Relaxed crystal structures

IrN2 (P21/c), relaxed in r2SCAN+rVV10:
{"group": "P2_1/c", "cell": {"a": 4.828, "b": 4.889, "c": 4.869, "beta": 108.07}, "sites": [["Ir", "4e", 0.2329, 0.0003, 0.2203], ["N", "4e", 0.185, 0.098, 0.7999], ["N", "4e", 0.325, 0.5873, 0.1584]]}

Na2ThN2 (P-3m1), relaxed in r2SCAN+rVV10:
{"group": "P-3m1", "cell": {"a": 3.796, "c": 6.259}, "sites": [["Th", "1a", 0, 0, 0], ["N", "2d", "1/3", "2/3", 0.1958], ["Na", "2d", "1/3", "2/3", 0.6169]]}

Na2SrTh2N4 (R-3m), relaxed in r2SCAN+rVV10:
{"group": "R-3m", "cell": {"a": 3.755, "c": 37.084}, "sites": [["Sr", "3a", 0, 0, 0], ["Th", "6c", 0, 0, 0.4147], ["N", "6c", 0, 0, 0.2861], ["N", "6c", 0, 0, 0.1148], ["Na", "6c", 0, 0, 0.1867]]}

Li2CaHf2N4 (R-3m), relaxed in r2SCAN+rVV10:
{"group": "R-3m", "cell": {"a": 3.255, "c": 32.897}, "sites": [["Ca", "3a", 0, 0, 0], ["Hf", "6c", 0, 0, 0.4182], ["N", "6c", 0, 0, 0.2849], ["N", "6c", 0, 0, 0.121], ["Li", "6c", 0, 0, 0.1856]]}

Na2SrHf2N4 (R-3m), relaxed in r2SCAN:
{"group": "R-3m", "cell": {"a": 3.323, "c": 44.95}, "sites": [["Sr", "3a", 0, 0, 0], ["Hf", "6c", 0, 0, 0.3995], ["N", "6c", 0, 0, 0.294], ["N", "6c", 0, 0, 0.0907], ["Na", "6c", 0, 0, 0.2108]]}

Na2Sr2Th3N6 (R-3m), relaxed in r2SCAN+rVV10:
{"group": "R-3m", "cell": {"a": 3.742, "c": 55.31}, "sites": [["Th", "3a", 0, 0, 0], ["Th", "6c", 0, 0, 0.4426], ["Sr", "6c", 0, 0, 0.2787], ["N", "6c", 0, 0, 0.3563], ["N", "6c", 0, 0, 0.0863], ["N", "6c", 0, 0, 0.2015], ["Na", "6c", 0, 0, 0.1531]]}

Na2BaTh2N4 (R-3m), relaxed in r2SCAN+rVV10:
{"group": "R-3m", "cell": {"a": 3.779, "c": 38.141}, "sites": [["Ba", "3a", 0, 0, 0], ["Th", "6c", 0, 0, 0.4176], ["N", "6c", 0, 0, 0.282], ["N", "6c", 0, 0, 0.1166], ["Na", "6c", 0, 0, 0.186]]}

Na2Ca2Th3N6 (R-3m), relaxed in r2SCAN+rVV10:
{"group": "R-3m", "cell": {"a": 3.699, "c": 53.691}, "sites": [["Th", "3a", 0, 0, 0], ["Th", "6c", 0, 0, 0.4401], ["Ca", "6c", 0, 0, 0.28], ["N", "6c", 0, 0, 0.3572], ["N", "6c", 0, 0, 0.0828], ["N", "6c", 0, 0, 0.203], ["Na", "6c", 0, 0, 0.1524]]}

RaTiN2 (P4/nmm), relaxed in r2SCAN+rVV10:
{"group": "P4/nmm", "origin": 2, "cell": {"a": 4.016, "c": 8.265}, "sites": [["Ra", "2c", 0.25, 0.25, 0.8311], ["Ti", "2c", 0.25, 0.25, 0.4245], ["N", "2c", 0.25, 0.25, 0.2058], ["N", "2b", 0.75, 0.25, 0.5]]}

RaTiN2 (Cmce), relaxed in r2SCAN+rVV10:
{"group": "Cmce", "cell": {"a": 6.038, "b": 12.247, "c": 8.005}, "sites": [["Ra", "8f", 0, 0.3313, 0.0677], ["Ti", "8f", 0, 0.0583, 0.1436], ["N", "8f", 0, 0.0974, 0.913], ["N", "8e", 0.25, 0.1212, 0.25]]}

RaTiN2 (P21/c), relaxed in r2SCAN+rVV10:
{"group": "P2_1/c", "cell": {"a": 6.752, "b": 8.009, "c": 6.045, "beta": 114.93}, "sites": [["Ra", "4e", 0.6631, 0.0677, 0.3278], ["Ti", "4e", 0.1163, 0.1435, 0.0636], ["N", "4e", 0.1948, 0.9132, 0.0871], ["N", "4e", 0.241, 0.2416, 0.3789]]}

RaTiN2 (I-42d), relaxed in r2SCAN+rVV10:
{"group": "I-42d", "cell": {"a": 5.87, "c": 8.238}, "sites": [["Ti", "4a", 0, 0, 0], ["Ra", "4b", 0, 0, 0.5], ["N", "8d", 0.1171, 0.25, 0.125]]}
